Relaxed crystal structures

LiMn2F6 (P21/c), relaxed in r2SCAN:
{"group": "P2_1/c", "cell": {"a": 4.658, "b": 4.658, "c": 10.415, "beta": 114.65}, "sites": [["Li", "2a", 0, 0, 0], ["Mn", "4e", 0.3292, 0.0027, 0.3343], ["F", "4e", 0.0363, 0.7034, 0.3346], ["F", "4e", 0.2973, 0.1988, 0.4956], ["F", "4e", 0.3818, 0.7029, 0.678]]}

LiMn2F6 (C2), relaxed in r2SCAN:
{"group": "C2", "cell": {"a": 5.162, "b": 8.511, "c": 4.591, "beta": 91.46}, "sites": [["Li", "2b", 0, 0.675, 0.5], ["Mn", "2a", 0, -0.0039, 0], ["Mn", "2b", 0, 0.3336, 0.5], ["F", "4c", 0.8453, 0.1741, 0.2679], ["F", "4c", 0.8441, 0.4931, 0.269], ["F", "4c", 0.3345, 0.3317, 0.2583]]}

NiMn2F6 (P42/mnm), relaxed in r2SCAN:
{"group": "P4_2/mnm", "cell": {"a": 4.801, "c": 9.613}, "sites": [["Ni", "2a", 0, 0, 0], ["Mn", "4e", 0, 0, 0.3336], ["F", "4f", 0.2951, 0.2951, 0], ["F", "8j", 0.3068, 0.3068, 0.3403]]}
